Relaxed surfaces of Sc4SiN3 (P63/mmc)

Miller indices refer to the conventional cell with roughly a = 3.2 Å, c = 23.8 Å. A slab's termination, or an adsorbate's site, needn't be the most stable one. Unless it was free, the lattice is the bulk crystal's, which may come from another functional.

A (0001) slab (6 N, 8 Sc and 2 Si atoms), relaxed in r2SCAN with the first 9 atoms held:
16
Lattice="3.2001 0 0 -1.6001 2.7714 0 0 0 36.539" pbc="T T F"
Sc 1.6 0.924 12.133
N 0 0 13.398
Sc 0 1.848 14.662
N 1.6 0.924 16.034
Sc 0 0 17.193
Si 0 1.848 19.346
Sc 0 0 21.498
N 1.6 0.924 22.657
Sc 0 1.848 24.029
Si 1.6 0.924 7.354
Sc 0 0 9.588
N 0 1.848 10.783
N 0 0 25.284
Sc 1.6 0.924 26.55
N 0 1.848 27.935
Sc 0 0 29.084

A (10-17) slab (30 N, 40 Sc and 10 Si atoms), relaxed in r2SCAN with the first 26 atoms held:
80
Lattice="3.2001 0 0 1.6001 30.698 0 0 0 25.4603" pbc="T T F"
N 3.2 24.568 10.795
N 3.2 15.933 10.906
Sc 1.6 17.415 10.923
Sc 1.6 29.343 11.113
Sc 3.2 22.502 11.495
Si 3.2 19.667 11.567
N 1.6 27.195 11.746
Si 1.6 4.026 11.925
Sc 1.6 1.19 11.997
Sc 1.6 25.048 12.378
Sc 3.2 6.277 12.569
N 1.6 7.76 12.585
Sc 3.2 9.407 12.736
N 3.2 29.822 12.696
N 1.6 10.97 12.82
Sc 3.2 12.534 12.903
N 1.6 22.817 12.943
N 1.6 14.181 13.054
Sc 3.2 15.664 13.071
Sc 3.2 27.591 13.261
Sc 1.6 20.751 13.643
Si 1.6 17.915 13.715
N 3.2 25.444 13.894
Si 3.2 2.274 14.073
Sc 1.6 30.137 14.144
Sc 3.2 23.296 14.526
Sc 1.6 4.463 7.58
N 1.6 30.36 7.676
Si 1.6 7.254 7.776
Sc 1.6 28.498 8.228
Sc 3.2 9.824 8.281
N 1.6 11.242 8.338
N 1.6 2.768 8.542
Sc 3.2 12.89 8.522
Sc 1.6 0.418 8.644
N 1.6 14.453 8.573
Sc 3.2 15.963 8.706
N 1.6 17.645 8.767
Sc 3.2 19.087 8.786
N 1.6 26.271 8.849
Sc 1.6 24.363 9.35
Si 3.2 6.022 9.391
Si 1.6 21.253 9.533
N 3.2 28.875 9.622
Sc 3.2 2.921 9.821
Sc 3.2 26.764 10.185
Sc 1.6 8.074 10.445
N 3.2 9.542 10.426
N 3.2 0.911 10.641
Sc 1.6 11.159 10.603
N 3.2 12.721 10.665
Sc 1.6 14.279 10.8
Sc 1.6 4.532 14.697
N 3.2 6.034 14.759
Sc 1.6 7.669 14.847
N 1.6 28.092 14.913
N 3.2 9.232 14.981
Sc 1.6 10.79 15.041
N 3.2 12.414 15.223
Sc 1.6 13.88 15.199
N 3.2 21.076 15.171
Sc 1.6 25.878 15.395
Sc 3.2 18.882 15.793
N 1.6 23.735 16.14
Si 1.6 0.641 16.163
Si 3.2 15.95 16.26
Sc 3.2 28.282 16.315
Sc 1.6 21.371 16.649
Sc 3.2 2.853 16.842
N 3.2 26.289 16.819
N 1.6 4.293 16.862
Sc 3.2 5.978 16.934
N 1.6 7.498 17.074
Sc 3.2 9.057 17.125
N 1.6 19.274 17.08
N 1.6 10.716 17.309
Sc 3.2 12.128 17.368
Sc 3.2 24.341 17.407
Si 1.6 14.737 17.871
Sc 1.6 17.534 18.105

A (10-19) slab (36 N, 48 Sc and 12 Si atoms), relaxed in r2SCAN with the first 35 atoms held:
96
Lattice="3.2001 0 0 1.6001 34.4696 0 0 0 26.2544" pbc="T T F"
Sc 3.2 18.852 11.153
N 1.6 30.459 11.276
Sc 1.6 7.596 11.398
N 3.2 9.064 11.599
Sc 1.6 28.249 11.636
N 1.6 25.965 11.918
Sc 1.6 10.68 11.955
Sc 1.6 0.614 12.109
Si 1.6 21.006 12.073
N 3.2 12.221 12.232
Si 1.6 3.437 12.392
Sc 1.6 23.828 12.355
Sc 1.6 13.762 12.51
N 3.2 32.947 12.546
Sc 3.2 30.663 12.828
N 3.2 15.378 12.865
Sc 1.6 16.846 13.066
N 3.2 28.453 13.189
Sc 3.2 5.591 13.311
N 1.6 7.059 13.512
Sc 3.2 26.244 13.549
N 3.2 23.96 13.831
Sc 3.2 8.674 13.867
Si 3.2 19 13.986
Sc 1.6 33.079 14.022
N 1.6 10.216 14.145
Si 3.2 1.431 14.304
Sc 3.2 21.823 14.268
Sc 3.2 11.757 14.422
N 1.6 30.942 14.459
Sc 1.6 28.658 14.741
N 1.6 13.372 14.778
Sc 3.2 14.841 14.979
N 1.6 26.448 15.101
Sc 1.6 3.585 15.224
Sc 1.6 11.756 7.601
N 1.6 34.116 7.618
N 3.2 13.09 7.824
Sc 1.6 32.204 7.938
Sc 1.6 4.409 8.163
Sc 1.6 14.722 8.224
N 1.6 29.919 8.281
N 3.2 16.231 8.455
Sc 1.6 27.996 8.504
Sc 1.6 0.283 8.67
Si 1.6 7.131 8.663
Sc 1.6 17.737 8.769
Si 1.6 23.91 8.814
N 1.6 2.593 8.879
N 3.2 19.383 9.045
Sc 1.6 20.85 9.192
N 3.2 32.392 9.361
Sc 3.2 9.528 9.463
N 1.6 11.043 9.611
Sc 3.2 30.253 9.692
N 3.2 27.884 9.895
Sc 3.2 12.669 10.065
Sc 3.2 2.6 10.174
Si 3.2 5.674 10.171
N 1.6 14.22 10.31
Si 3.2 22.801 10.359
Sc 3.2 25.735 10.435
Sc 3.2 15.76 10.641
N 3.2 0.496 10.72
N 1.6 17.373 10.923
Sc 1.6 32.729 10.907
Sc 1.6 24.209 15.445
N 3.2 5.066 15.457
Sc 1.6 6.676 15.736
N 1.6 21.952 15.824
Sc 3.2 31.166 15.956
Si 3.2 34.098 16.018
N 3.2 8.22 16.068
Si 1.6 16.769 16.233
Sc 1.6 19.711 16.165
Sc 1.6 9.77 16.313
N 3.2 28.985 16.488
Sc 3.2 26.668 16.62
N 3.2 11.4 16.769
Sc 1.6 12.913 16.921
N 3.2 24.462 17.111
Sc 3.2 1.585 17.184
N 1.6 3.053 17.333
Sc 3.2 22.058 17.335
N 3.2 19.932 17.492
Sc 3.2 4.698 17.608
Si 1.6 32.988 17.57
Si 3.2 15.346 17.715
N 1.6 6.208 17.922
Sc 1.6 28.888 17.871
N 1.6 26.901 18.103
Sc 3.2 7.715 18.153
Sc 3.2 18.073 18.276
Sc 1.6 24.887 18.44
N 1.6 9.35 18.553
Sc 3.2 10.682 18.779

A (10-18) slab (36 N, 48 Sc and 12 Si atoms), relaxed in r2SCAN with the first 37 atoms held:
96
Lattice="3.2001 0 0 0 32.5204 0 0 0 27.0649" pbc="T T F"
N 1.6 13.78 11.391
Sc 1.6 24.667 11.434
Sc 0 15.258 11.505
Sc 0 31.518 11.505
Si 0 1.832 11.62
N 1.6 22.404 11.85
N 0 29.411 12.066
Si 1.6 17.462 12.296
Sc 1.6 4.036 12.412
Sc 1.6 20.296 12.412
N 0 5.514 12.526
Sc 0 27.147 12.483
Sc 1.6 7.147 12.786
N 0 8.702 12.972
N 0 24.963 12.972
Sc 1.6 10.257 13.158
N 0 11.891 13.418
Sc 1.6 13.369 13.532
Sc 0 22.778 13.462
Sc 1.6 29.629 13.532
Si 1.6 32.463 13.648
N 0 20.515 13.878
N 1.6 27.521 14.094
Si 0 15.573 14.324
Sc 0 2.147 14.439
Sc 0 18.407 14.439
Sc 1.6 25.258 14.51
N 1.6 3.625 14.554
Sc 0 5.258 14.813
N 1.6 6.813 15
N 1.6 23.073 15
Sc 0 8.368 15.186
N 1.6 10.001 15.445
Sc 1.6 20.888 15.489
Sc 0 11.479 15.56
Sc 0 27.739 15.56
Si 0 30.573 15.675
Sc 0 2.501 7.222
Si 0 5.286 7.676
N 0 0.697 8.119
N 1.6 25.964 8.052
Sc 1.6 7.855 8.359
Sc 1.6 24.133 8.394
N 0 9.262 8.513
Sc 0 30.94 8.603
Sc 1.6 10.907 8.806
N 0 12.458 8.967
Si 1.6 20.058 8.977
Sc 0 26.721 9.076
N 0 28.969 9.05
Si 1.6 3.964 9.188
Sc 1.6 13.977 9.192
Sc 1.6 0.986 9.414
N 0 15.631 9.363
Sc 1.6 17.108 9.428
N 0 24.078 9.774
N 1.6 31.348 9.985
Sc 0 5.955 10.41
Sc 0 22.057 10.414
Sc 1.6 28.991 10.407
N 1.6 7.423 10.476
Si 0 19.045 10.58
Sc 0 9.031 10.772
N 1.6 10.589 10.932
N 1.6 26.859 10.991
Sc 0 12.135 11.172
N 1.6 18.623 15.882
N 0 25.638 16.19
Sc 1.6 0.243 16.434
Sc 1.6 16.458 16.505
N 0 1.743 16.598
Sc 0 23.386 16.576
Si 1.6 13.496 16.723
Sc 1.6 3.372 16.792
N 0 4.934 17.034
N 0 21.231 17.082
Sc 1.6 6.491 17.189
N 0 8.143 17.547
Sc 0 19.055 17.489
Sc 1.6 9.659 17.61
Sc 1.6 25.697 17.618
Si 1.6 28.809 17.646
N 0 16.831 18.049
N 1.6 23.695 18.003
Si 0 12.086 18.259
Sc 1.6 21.538 18.434
Sc 0 30.957 18.483
N 1.6 32.387 18.588
Sc 0 1.524 18.757
Sc 0 14.763 18.761
N 1.6 19.391 18.898
N 1.6 3.038 18.998
Sc 0 4.555 19.144
Sc 1.6 17.467 19.448
N 1.6 6.205 19.45
Sc 0 7.549 19.597

A (10-16) slab (30 N, 40 Sc and 10 Si atoms), relaxed in r2SCAN with the first 32 atoms held:
80
Lattice="3.2001 0 0 0 29.0262 0 0 0 25.8832" pbc="T T F"
Sc 1.6 22.168 10.89
N 0 26.953 10.853
N 1.6 19.985 11.618
Sc 0 24.77 11.582
Si 1.6 1.17 11.993
Sc 0 9.728 12.339
Sc 0 12.861 12.275
Sc 1.6 27.374 12.275
N 1.6 4.943 12.376
Sc 0 6.597 12.404
N 1.6 8.162 12.372
N 1.6 11.382 12.368
N 0 22.675 12.372
Sc 0 3.464 12.469
Sc 1.6 17.977 12.469
Si 1.6 15.154 12.75
N 1.6 25.366 13.125
Sc 0 20.581 13.162
N 0 18.398 13.89
Sc 1.6 23.183 13.853
Si 0 28.609 14.265
Sc 1.6 11.274 14.546
Sc 0 25.787 14.546
N 0 3.355 14.647
N 0 6.575 14.643
Sc 1.6 8.14 14.611
N 0 9.794 14.639
N 1.6 21.088 14.643
Sc 1.6 1.876 14.74
Sc 1.6 5.009 14.676
Sc 0 16.389 14.74
Si 0 13.567 15.022
Sc 1.6 1.322 7.619
Si 1.6 4.111 7.604
Sc 0 15.915 7.688
N 1.6 14.503 7.801
Sc 0 6.682 7.927
N 1.6 8.099 7.883
Sc 0 9.755 7.937
N 1.6 11.309 7.871
Sc 0 12.826 7.892
Sc 1.6 20.908 7.987
N 0 25.687 8.08
Si 1.6 18.108 8.388
Sc 0 23.875 8.654
N 1.6 28.752 8.725
Sc 1.6 26.466 9.025
N 0 21.462 9.213
Si 0 3.001 9.297
Sc 1.6 14.466 10.007
Sc 0 28.98 9.986
N 0 6.566 10.091
Sc 1.6 8.188 10.144
N 0 9.749 10.089
Sc 1.6 11.314 10.107
N 0 12.966 10.064
N 1.6 24.169 10.106
Sc 1.6 5.103 10.219
Sc 0 19.529 10.245
Si 0 16.808 10.327
Sc 1.6 19.021 15.407
N 0 23.818 15.442
Sc 0 21.692 16.084
N 1.6 16.951 16.175
Si 1.6 27.156 16.442
Sc 0 6.573 16.809
N 1.6 8.203 16.847
Sc 0 9.644 16.807
Sc 1.6 24.169 16.822
N 1.6 1.799 16.909
Sc 0 3.478 16.856
N 1.6 4.994 16.874
Sc 0 0.36 16.992
Si 1.6 12.133 17.071
N 0 19.66 17.074
Sc 1.6 14.829 17.428
N 1.6 22.242 17.479
Sc 0 17.402 17.592
Sc 1.6 20.413 18.244
N 0 15.614 18.3

A (10-18) slab (36 N, 48 Sc and 12 Si atoms), relaxed in r2SCAN with the first 37 atoms held:
96
Lattice="3.2001 0 0 0 32.5204 0 0 0 26.8054" pbc="T T F"
Sc 1.6 0.257 11.131
Sc 1.6 16.517 11.131
N 0 1.735 11.245
Sc 0 23.369 11.202
Sc 1.6 3.369 11.505
N 0 4.924 11.691
N 0 21.184 11.691
Sc 1.6 6.478 11.878
N 0 8.112 12.137
Sc 0 18.999 12.181
Sc 1.6 9.59 12.252
Sc 1.6 25.85 12.252
Si 1.6 28.684 12.367
N 0 16.736 12.597
N 1.6 23.742 12.813
Si 0 11.794 13.043
Sc 0 14.628 13.158
Sc 1.6 21.479 13.229
Sc 0 30.888 13.158
N 1.6 32.366 13.273
Sc 0 1.479 13.532
N 1.6 3.034 13.719
N 1.6 19.294 13.719
Sc 0 4.589 13.905
N 1.6 6.223 14.165
Sc 1.6 17.11 14.208
Sc 0 7.7 14.279
Sc 0 23.961 14.279
Si 0 26.795 14.395
N 1.6 14.846 14.625
N 0 21.853 14.84
Si 1.6 9.905 15.07
Sc 1.6 12.739 15.186
Sc 1.6 28.999 15.186
Sc 0 19.59 15.257
N 0 30.477 15.3
Sc 1.6 32.11 15.56
Sc 1.6 7.296 7.532
N 0 8.69 7.679
N 0 24.602 7.837
Sc 1.6 10.258 7.955
Sc 1.6 29.368 8.031
N 0 11.851 8.074
Sc 1.6 13.282 8.158
Sc 0 22.71 8.262
Si 1.6 32.133 8.426
N 0 20.446 8.728
Sc 1.6 25.292 8.857
N 1.6 27.631 8.904
Sc 0 2.136 9.115
Si 0 15.341 9.133
Sc 0 18.51 9.083
N 1.6 3.535 9.291
Sc 0 5.151 9.484
N 1.6 6.769 9.587
N 1.6 22.988 9.681
Sc 0 8.355 9.905
Si 0 30.813 9.943
N 1.6 9.998 10.094
Sc 1.6 20.85 10.101
Sc 0 27.713 10.191
Sc 0 11.513 10.263
N 1.6 18.588 10.518
Si 1.6 13.776 10.896
N 0 25.655 10.869
N 0 17.378 15.685
N 0 1.157 15.761
Sc 1.6 2.716 15.92
Si 1.6 25.429 15.992
N 0 4.324 16.205
Sc 0 15.176 16.217
Sc 1.6 5.79 16.273
Sc 1.6 22.077 16.406
N 0 12.942 16.73
N 1.6 19.911 16.9
Sc 0 10.723 17.216
Sc 1.6 17.679 17.235
N 1.6 28.825 17.322
Si 0 7.78 17.481
Sc 0 27.303 17.482
Sc 0 30.33 17.524
N 1.6 31.888 17.731
N 1.6 15.489 17.85
Sc 0 0.871 17.898
N 1.6 2.523 18.179
Sc 1.6 13.144 18.223
Sc 0 3.916 18.33
Sc 0 19.98 18.338
N 1.6 11.025 18.52
N 0 17.942 18.685
Si 0 22.67 18.659
Si 1.6 6.471 19.002
Sc 1.6 25.003 19.074
N 0 26.171 19.074
Sc 0 16.005 19.16
Sc 1.6 9.232 19.44

A (1 0 -1 10) slab (36 N, 48 Sc and 12 Si atoms), relaxed in r2SCAN with the first 35 atoms held:
96
Lattice="3.2001 0 0 0 36.5251 0 0 0 25.7311" pbc="T T F"
Sc 0 1.07 11.06
N 0 10.868 11.127
Sc 1.6 19.333 11.06
N 1.6 2.526 11.338
Sc 1.6 12.324 11.405
Sc 0 30.586 11.405
N 0 28.429 11.729
Sc 0 4.121 11.777
Si 0 33.39 11.834
Sc 0 26.134 11.891
N 1.6 5.645 12.135
N 0 23.908 12.135
Si 0 14.426 12.436
Sc 0 21.682 12.379
Sc 0 7.17 12.493
N 0 19.387 12.542
N 1.6 8.765 12.932
Sc 0 17.23 12.866
Sc 1.6 35.492 12.866
N 0 0.423 13.143
Sc 0 10.221 13.21
Sc 1.6 28.483 13.21
N 1.6 26.326 13.534
Sc 1.6 2.018 13.583
Si 1.6 31.287 13.64
Sc 1.6 24.031 13.697
N 0 3.543 13.94
N 1.6 21.805 13.94
Si 1.6 12.323 14.241
Sc 1.6 19.58 14.184
Sc 1.6 5.067 14.298
N 1.6 17.284 14.347
N 0 6.662 14.738
Sc 1.6 15.127 14.671
Sc 0 33.39 14.671
Sc 0 5.387 7.483
N 0 15.319 7.583
Sc 1.6 16.486 7.585
Sc 0 34.476 7.582
N 1.6 6.707 7.781
N 0 32.546 8.218
Si 0 0.653 8.313
Sc 0 8.312 8.266
Sc 0 30.265 8.429
N 1.6 9.782 8.588
N 0 28.121 8.631
Si 0 18.471 8.942
Sc 0 25.868 8.869
Sc 0 11.29 8.965
N 0 23.646 9.076
Sc 1.6 3.084 9.219
N 1.6 12.814 9.35
Sc 0 14.327 9.295
Sc 0 21.596 9.253
N 0 4.581 9.462
Sc 1.6 32.714 9.545
Si 1.6 35.671 9.733
N 1.6 30.496 9.829
Sc 1.6 6.184 9.993
Sc 1.6 28.221 10.025
N 1.6 26.006 10.247
N 0 7.726 10.329
Si 1.6 16.638 10.441
Sc 1.6 23.791 10.511
Sc 1.6 9.245 10.733
N 1.6 21.516 10.662
Sc 1.6 8.108 14.984
N 1.6 34.863 14.985
Sc 0 26.46 15.058
Si 0 29.486 15.195
Sc 0 36.463 15.342
Sc 0 21.889 15.547
N 0 24.246 15.5
N 1.6 1.474 15.838
N 0 19.699 15.828
Sc 0 17.482 16.048
Sc 0 3.079 16.113
N 0 15.209 16.246
Si 0 10.014 16.369
N 1.6 4.667 16.488
Sc 0 12.99 16.534
Sc 1.6 31.283 16.524
Si 1.6 28.264 16.654
Sc 0 6.041 16.808
N 0 32.758 16.764
Sc 1.6 24.018 16.873
N 1.6 22.035 17
Sc 1.6 34.316 17.087
Sc 1.6 19.807 17.21
N 1.6 17.588 17.439
N 0 35.866 17.525
Sc 1.6 15.435 17.646
Si 1.6 8.541 17.747
Sc 1.6 0.705 17.819
N 1.6 13.162 17.86
Sc 1.6 11.242 18.516

A (1 0 -1 12) slab (42 N, 56 Sc and 14 Si atoms), relaxed in r2SCAN with the first 42 atoms held:
112
Lattice="3.2001 0 0 0 40.8906 0 0 0 25.661" pbc="T T F"
Sc 0 4.621 11.08
Sc 0 25.067 11.08
N 0 13.811 11.224
N 0 18.35 11.218
Sc 0 20.589 11.172
N 0 22.89 11.212
N 0 38.796 11.218
Sc 0 16.112 11.265
Sc 0 11.634 11.356
Sc 0 32.079 11.356
Sc 1.6 40.283 11.709
Si 0 27.822 11.756
N 1.6 33.505 11.761
N 0 0.942 12.287
Si 1.6 6.625 12.293
Sc 0 35.054 12.339
Sc 1.6 2.367 12.693
Sc 1.6 22.813 12.693
N 1.6 11.557 12.836
N 1.6 16.096 12.831
Sc 1.6 18.335 12.784
N 1.6 20.636 12.825
N 1.6 36.541 12.831
Sc 1.6 13.858 12.877
Sc 1.6 9.38 12.968
Sc 1.6 29.825 12.968
Sc 0 38.029 13.322
Si 1.6 25.567 13.368
N 0 31.251 13.374
Si 0 4.371 13.905
N 1.6 39.578 13.9
Sc 1.6 32.8 13.952
Sc 0 0.113 14.305
Sc 0 20.559 14.305
N 0 9.303 14.449
N 0 13.842 14.443
Sc 0 16.081 14.397
N 0 18.382 14.437
N 0 34.287 14.443
Sc 0 11.604 14.489
Sc 0 7.126 14.581
Sc 0 27.571 14.581
Sc 1.6 0.997 7.604
Sc 0 29.282 7.609
N 1.6 8.18 7.745
Si 0 12.547 7.685
Sc 0 9.342 7.846
N 0 2.293 8.01
Sc 0 16.396 8.118
N 0 18.39 8.139
Sc 0 20.627 8.136
N 0 22.856 8.101
Sc 0 25.012 8.084
N 0 27.303 8.071
Sc 0 36.636 8.179
Sc 1.6 3.825 8.583
Si 0 31.903 8.578
N 1.6 37.91 8.616
N 0 5.238 9.016
Sc 1.6 6.79 9.142
Si 1.6 11.337 9.068
Sc 0 39.462 9.142
Sc 1.6 27.352 9.404
N 1.6 0.11 9.538
N 1.6 16.102 9.479
N 1.6 20.616 9.523
Sc 1.6 22.843 9.504
N 1.6 25.119 9.496
Sc 1.6 18.406 9.613
Sc 1.6 13.922 9.743
Sc 1.6 34.239 9.719
Si 1.6 30.283 9.857
N 0 35.698 10.091
Sc 0 1.594 10.151
N 1.6 3.156 10.658
Sc 1.6 37.273 10.75
Si 0 8.274 10.999
Si 0 23.918 14.662
Sc 1.6 35.81 14.911
N 1.6 29.036 15.003
Sc 0 30.599 15.51
N 0 37.385 15.57
Si 1.6 1.91 15.804
Sc 1.6 18.27 15.918
Sc 1.6 38.844 15.942
Sc 1.6 13.786 16.048
N 1.6 11.576 16.138
N 1.6 32.083 16.123
N 1.6 7.074 16.165
Sc 1.6 9.35 16.157
N 1.6 16.09 16.182
Sc 1.6 4.84 16.257
Sc 1.6 25.402 16.519
Sc 0 33.621 16.519
Si 1.6 20.856 16.593
N 0 26.955 16.645
N 1.6 35.173 17.045
Si 0 0.289 17.083
Sc 1.6 28.367 17.078
Sc 0 11.566 17.525
N 0 13.802 17.522
Sc 0 15.797 17.543
Sc 0 36.447 17.482
N 0 4.89 17.59
Sc 0 7.181 17.577
N 0 9.337 17.56
N 0 29.9 17.651
Sc 0 22.85 17.815
N 1.6 24.012 17.916
Si 0 19.646 17.976
Sc 0 2.91 18.052
Sc 1.6 31.196 18.057

A (1 0 -1 11) slab (42 N, 56 Sc and 14 Si atoms), relaxed in r2SCAN with the first 44 atoms held:
112
Lattice="3.2001 0 0 1.6001 38.6702 0 0 0 26.4176" pbc="T T F"
Sc 1.6 4.455 11.289
Sc 1.6 27.896 11.295
Sc 1.6 34.914 11.278
N 1.6 25.727 11.518
Si 1.6 11.706 11.571
Sc 1.6 23.426 11.573
N 3.2 36.355 11.623
N 1.6 21.191 11.713
N 3.2 6.027 11.802
N 1.6 16.656 11.908
Sc 1.6 18.957 11.852
Si 1.6 30.677 11.855
Sc 1.6 7.469 12.147
Sc 1.6 14.487 12.13
Sc 1.6 37.928 12.137
N 1.6 0.764 12.565
Sc 3.2 2.27 12.994
Sc 3.2 25.712 13
Sc 3.2 32.729 12.983
N 3.2 23.542 13.223
Si 3.2 9.521 13.276
Sc 3.2 21.241 13.278
N 1.6 34.171 13.328
N 3.2 19.007 13.418
N 1.6 3.843 13.507
N 3.2 14.471 13.613
Sc 3.2 16.772 13.557
Si 3.2 28.492 13.56
Sc 3.2 12.302 13.835
Sc 3.2 35.743 13.842
Sc 3.2 5.284 13.852
N 1.6 37.249 14.27
Sc 1.6 0.085 14.699
Sc 1.6 23.527 14.705
Sc 1.6 30.544 14.688
N 1.6 21.357 14.928
Si 1.6 7.336 14.981
Sc 1.6 19.056 14.983
N 3.2 31.986 15.033
N 1.6 16.822 15.123
N 3.2 1.658 15.212
N 1.6 12.287 15.318
Sc 1.6 14.587 15.263
Si 1.6 26.307 15.265
N 3.2 7.679 7.693
Sc 1.6 31.961 7.657
Sc 1.6 8.851 7.837
Sc 3.2 0.721 7.908
N 1.6 30.002 8.199
N 1.6 1.986 8.254
Sc 1.6 27.727 8.307
N 3.2 10.619 8.448
N 1.6 25.555 8.413
Si 1.6 15.048 8.535
Sc 1.6 23.34 8.536
Si 1.6 34.628 8.512
N 1.6 21.102 8.643
Sc 1.6 11.935 8.693
Sc 1.6 19.108 8.689
Sc 3.2 3.632 8.799
N 1.6 4.988 9.211
Sc 3.2 6.641 9.375
Sc 3.2 30.109 9.535
Sc 3.2 37.005 9.54
N 3.2 27.882 9.716
Sc 3.2 25.609 9.807
N 1.6 38.492 9.841
N 3.2 23.382 9.92
Si 3.2 33.051 9.862
Si 3.2 13.841 9.975
N 1.6 8.243 10.134
N 3.2 18.843 10.054
Sc 3.2 21.176 10.103
Sc 3.2 9.647 10.365
Sc 3.2 16.63 10.4
Sc 1.6 1.402 10.455
N 3.2 2.921 10.854
Sc 1.6 3.097 15.521
Sc 1.6 10.133 15.489
Sc 1.6 33.561 15.505
N 3.2 35.086 15.98
Sc 3.2 21.411 16.441
Sc 3.2 28.352 16.367
Sc 1.6 36.604 16.377
Sc 3.2 16.834 16.729
Si 3.2 24.394 16.717
N 3.2 19.187 16.791
N 1.6 29.801 16.82
N 3.2 14.63 16.912
Si 3.2 4.952 16.968
Sc 3.2 12.402 17.019
N 3.2 38.19 16.993
N 3.2 10.133 17.096
Sc 3.2 1.01 17.298
Sc 3.2 7.91 17.277
Sc 3.2 31.458 17.255
N 1.6 32.951 17.62
Sc 3.2 34.396 18.01
Si 1.6 23.147 18.13
Sc 1.6 26.082 18.109
N 1.6 16.902 18.186
Sc 1.6 18.89 18.159
Si 1.6 3.393 18.305
Sc 1.6 14.668 18.297
N 1.6 12.453 18.414
Sc 1.6 10.283 18.499
N 3.2 27.589 18.458
N 1.6 8.016 18.616
N 1.6 35.992 18.567
Sc 1.6 29.01 18.83
Sc 3.2 37.286 18.922
Sc 1.6 6.062 19.165
